Relaxed structures from a DFT study of SiBr3Cl adsorbed on Si-terminated ZrSi2(021) (axes c < a < b)

They can include metastable forms and reference structures, such as a clean host or a free molecule. Learned potentials proposed many of the starting structures, and made any amorphous part.

A slab (Br3ClSi37Zr18), relaxed in rev-vdW-DF2 with the first 30 atoms held:
59
Lattice="9.9472 0 0 -3.7619 9.2084 0 0 0 27.5" pbc="T T F"
Si 2.498 0.55 6
Si 4.559 3.619 6
Si 6.621 6.689 6
Si 7.399 1.712 6.352
Si -0.487 4.781 6.352
Si 1.575 7.851 6.352
Zr 9.669 0.187 7.045
Zr 1.783 3.256 7.045
Zr 3.845 6.326 7.045
Zr 4.782 1.242 7.301
Zr 6.844 4.311 7.301
Zr -1.041 7.381 7.301
Si -0.833 2.787 7.993
Si 1.229 5.856 7.993
Si 3.291 8.926 7.993
Si 2.007 0.879 8.345
Si 4.068 3.949 8.345
Si 6.13 7.018 8.345
Si 5.917 2.707 9.291
Si -1.969 5.777 9.291
Si 0.093 8.846 9.291
Si 8.756 0.8 9.642
Si 0.871 3.869 9.642
Si 2.932 6.939 9.642
Zr 3.141 2.345 10.335
Zr 5.202 5.414 10.335
Zr -2.683 8.484 10.335
Zr 6.14 0.33 10.591
Zr 8.202 3.4 10.591
Zr 0.316 6.469 10.591
Si 0.513 1.882 11.286
Si 2.576 4.952 11.286
Si 4.638 8.021 11.277
Si 5.397 3.058 11.662
Si -2.488 6.125 11.661
Si -0.429 9.195 11.662
Si 7.229 1.83 12.598
Si -0.656 4.895 12.59
Si 1.401 7.963 12.598
Si 2.255 2.94 13.008
Si 4.321 6.016 12.997
Si -3.574 9.072 12.997
Zr 4.559 1.392 13.631
Zr 6.621 4.462 13.64
Zr -1.265 7.531 13.64
Zr -0.392 2.493 13.896
Zr 1.667 5.559 13.895
Zr 3.728 8.632 13.868
Si 1.823 0.983 14.491
Si 3.902 4.08 14.492
Si 5.935 7.15 14.536
Si 7.007 1.962 14.934
Si -0.879 5.045 14.919
Si 1.195 8.118 14.934
Br -0.214 2.402 17.608
Br 1.815 5.422 17.617
Br 3.394 2.169 17.931
Si 1.608 3.367 18.436
Cl 1.421 3.486 20.466

A slab (Br3ClSi37Zr18), relaxed in rev-vdW-DF2 with the first 30 atoms held:
59
Lattice="9.9472 0 0 -3.7619 9.2084 0 0 0 27.5" pbc="T T F"
Si 2.498 0.55 6
Si 4.559 3.619 6
Si 6.621 6.689 6
Si 7.399 1.712 6.352
Si -0.487 4.781 6.352
Si 1.575 7.851 6.352
Zr 9.669 0.187 7.045
Zr 1.783 3.256 7.045
Zr 3.845 6.326 7.045
Zr 4.782 1.242 7.301
Zr 6.844 4.311 7.301
Zr -1.041 7.381 7.301
Si -0.833 2.787 7.993
Si 1.229 5.856 7.993
Si 3.291 8.926 7.993
Si 2.007 0.879 8.345
Si 4.068 3.949 8.345
Si 6.13 7.018 8.345
Si 5.917 2.707 9.291
Si -1.969 5.777 9.291
Si 0.093 8.846 9.291
Si 8.756 0.8 9.642
Si 0.871 3.869 9.642
Si 2.932 6.939 9.642
Zr 3.141 2.345 10.335
Zr 5.202 5.414 10.335
Zr -2.683 8.484 10.335
Zr 6.14 0.33 10.591
Zr 8.202 3.4 10.591
Zr 0.316 6.469 10.591
Si 0.515 1.882 11.276
Si 2.576 4.951 11.278
Si 4.637 8.021 11.276
Si 5.389 3.059 11.67
Si -2.493 6.129 11.666
Si -0.431 9.2 11.669
Si 7.219 1.832 12.594
Si -0.664 4.901 12.598
Si 1.396 7.97 12.599
Si 2.251 2.929 13
Si 4.324 6.016 12.997
Si -3.569 9.077 12.991
Zr 6.62 4.46 13.644
Zr -1.266 7.532 13.647
Zr 4.56 1.393 13.659
Zr -0.395 2.491 13.868
Zr 1.671 5.558 13.867
Zr 3.729 8.632 13.87
Si 1.796 0.994 14.525
Si 3.883 4.078 14.484
Si 5.944 7.162 14.524
Si 7.031 1.964 14.933
Si -0.861 5.031 14.936
Si 1.205 8.092 14.939
Br 4.154 1.592 17.646
Br 5.619 4.897 17.85
Br 2.014 4.494 18.032
Si 3.968 3.606 18.561
Cl 4.09 3.418 20.591

A slab (Br3ClSi37Zr18), relaxed in rev-vdW-DF2 with the first 30 atoms held:
59
Lattice="9.9472 0 0 -3.7619 9.2084 0 0 0 27.5" pbc="T T F"
Si 2.498 0.55 6
Si 4.559 3.619 6
Si 6.621 6.689 6
Si 7.399 1.712 6.352
Si -0.487 4.781 6.352
Si 1.575 7.851 6.352
Zr 9.669 0.187 7.045
Zr 1.783 3.256 7.045
Zr 3.845 6.326 7.045
Zr 4.782 1.242 7.301
Zr 6.844 4.311 7.301
Zr -1.041 7.381 7.301
Si -0.833 2.787 7.993
Si 1.229 5.856 7.993
Si 3.291 8.926 7.993
Si 2.007 0.879 8.345
Si 4.068 3.949 8.345
Si 6.13 7.018 8.345
Si 5.917 2.707 9.291
Si -1.969 5.777 9.291
Si 0.093 8.846 9.291
Si 8.756 0.8 9.642
Si 0.871 3.869 9.642
Si 2.932 6.939 9.642
Zr 3.141 2.345 10.335
Zr 5.202 5.414 10.335
Zr -2.683 8.484 10.335
Zr 6.14 0.33 10.591
Zr 8.202 3.4 10.591
Zr 0.316 6.469 10.591
Si 0.514 1.882 11.276
Si 2.576 4.952 11.276
Si 4.638 8.02 11.278
Si 5.393 3.061 11.669
Si -2.496 6.128 11.669
Si -0.431 9.199 11.666
Si 7.22 1.831 12.599
Si -0.666 4.902 12.594
Si 1.398 7.971 12.598
Si 2.255 2.938 12.991
Si 4.312 5.999 13
Si -3.561 9.086 12.998
Zr 4.557 1.393 13.648
Zr -1.265 7.53 13.643
Zr 6.621 4.463 13.658
Zr -0.395 2.494 13.87
Zr 1.666 5.561 13.868
Zr 3.733 8.627 13.869
Si 1.821 1.023 14.524
Si 3.859 4.064 14.525
Si 5.945 7.146 14.482
Si 7.029 1.955 14.939
Si -0.855 5.034 14.934
Si 1.199 8.1 14.936
Br 6.203 4.692 17.665
Br -2.295 8.005 17.851
Br 4.048 7.589 18.006
Si 6.002 6.713 18.56
Cl 6.106 6.546 20.593

A slab (Br3ClSi37Zr18), relaxed in rev-vdW-DF2 with the first 30 atoms held:
59
Lattice="9.9472 0 0 -3.7619 9.2084 0 0 0 27.5" pbc="T T F"
Si 2.498 0.55 6
Si 4.559 3.619 6
Si 6.621 6.689 6
Si 7.399 1.712 6.352
Si -0.487 4.781 6.352
Si 1.575 7.851 6.352
Zr 9.669 0.187 7.045
Zr 1.783 3.256 7.045
Zr 3.845 6.326 7.045
Zr 4.782 1.242 7.301
Zr 6.844 4.311 7.301
Zr -1.041 7.381 7.301
Si -0.833 2.787 7.993
Si 1.229 5.856 7.993
Si 3.291 8.926 7.993
Si 2.007 0.879 8.345
Si 4.068 3.949 8.345
Si 6.13 7.018 8.345
Si 5.917 2.707 9.291
Si -1.969 5.777 9.291
Si 0.093 8.846 9.291
Si 8.756 0.8 9.642
Si 0.871 3.869 9.642
Si 2.932 6.939 9.642
Zr 3.141 2.345 10.335
Zr 5.202 5.414 10.335
Zr -2.683 8.484 10.335
Zr 6.14 0.33 10.591
Zr 8.202 3.4 10.591
Zr 0.316 6.469 10.591
Si 0.514 1.881 11.278
Si 2.576 4.952 11.276
Si 4.638 8.021 11.276
Si 5.393 3.06 11.666
Si -2.492 6.131 11.67
Si -0.435 9.197 11.67
Si 7.221 1.832 12.597
Si -0.666 4.901 12.599
Si 1.396 7.971 12.594
Si 2.262 2.947 12.996
Si 4.316 6.007 12.991
Si -3.572 9.068 13.001
Zr 4.559 1.391 13.642
Zr 6.619 4.463 13.647
Zr -1.264 7.532 13.661
Zr -0.391 2.488 13.867
Zr 1.667 5.563 13.87
Zr 3.728 8.63 13.867
Si 1.822 1.01 14.485
Si 3.882 4.09 14.524
Si 5.92 7.132 14.526
Si 7.023 1.962 14.935
Si -0.857 5.021 14.939
Si 1.209 8.104 14.933
Br -1.621 7.695 17.621
Br 3.434 1.86 17.89
Br -0.147 1.273 17.997
Si 1.839 0.479 18.556
Cl 1.934 0.271 20.586

A slab (Br3ClSi37Zr18), relaxed in rev-vdW-DF2 with the first 30 atoms held:
59
Lattice="9.9472 0 0 -3.7619 9.2084 0 0 0 27.5" pbc="T T F"
Si 2.498 0.55 6
Si 4.559 3.619 6
Si 6.621 6.689 6
Si 7.399 1.712 6.352
Si -0.487 4.781 6.352
Si 1.575 7.851 6.352
Zr 9.669 0.187 7.045
Zr 1.783 3.256 7.045
Zr 3.845 6.326 7.045
Zr 4.782 1.242 7.301
Zr 6.844 4.311 7.301
Zr -1.041 7.381 7.301
Si -0.833 2.787 7.993
Si 1.229 5.856 7.993
Si 3.291 8.926 7.993
Si 2.007 0.879 8.345
Si 4.068 3.949 8.345
Si 6.13 7.018 8.345
Si 5.917 2.707 9.291
Si -1.969 5.777 9.291
Si 0.093 8.846 9.291
Si 8.756 0.8 9.642
Si 0.871 3.869 9.642
Si 2.932 6.939 9.642
Zr 3.141 2.345 10.335
Zr 5.202 5.414 10.335
Zr -2.683 8.484 10.335
Zr 6.14 0.33 10.591
Zr 8.202 3.4 10.591
Zr 0.316 6.469 10.591
Si 0.514 1.881 11.278
Si 2.576 4.952 11.276
Si 4.638 8.021 11.276
Si 5.393 3.06 11.666
Si -2.492 6.131 11.669
Si -0.435 9.197 11.669
Si 7.221 1.832 12.597
Si -0.666 4.9 12.599
Si 1.395 7.971 12.594
Si 2.262 2.947 12.997
Si 4.316 6.007 12.991
Si -3.573 9.068 13.001
Zr 4.559 1.391 13.642
Zr 6.619 4.463 13.647
Zr -1.264 7.532 13.659
Zr -0.391 2.488 13.869
Zr 1.667 5.563 13.87
Zr 3.728 8.63 13.868
Si 1.822 1.009 14.483
Si 3.882 4.092 14.524
Si 5.92 7.133 14.525
Si 7.022 1.961 14.936
Si -0.857 5.023 14.939
Si 1.207 8.104 14.934
Br -1.679 7.732 17.645
Br 3.479 1.858 17.871
Br -0.118 1.385 17.993
Si 1.844 0.534 18.556
Cl 1.935 0.349 20.588
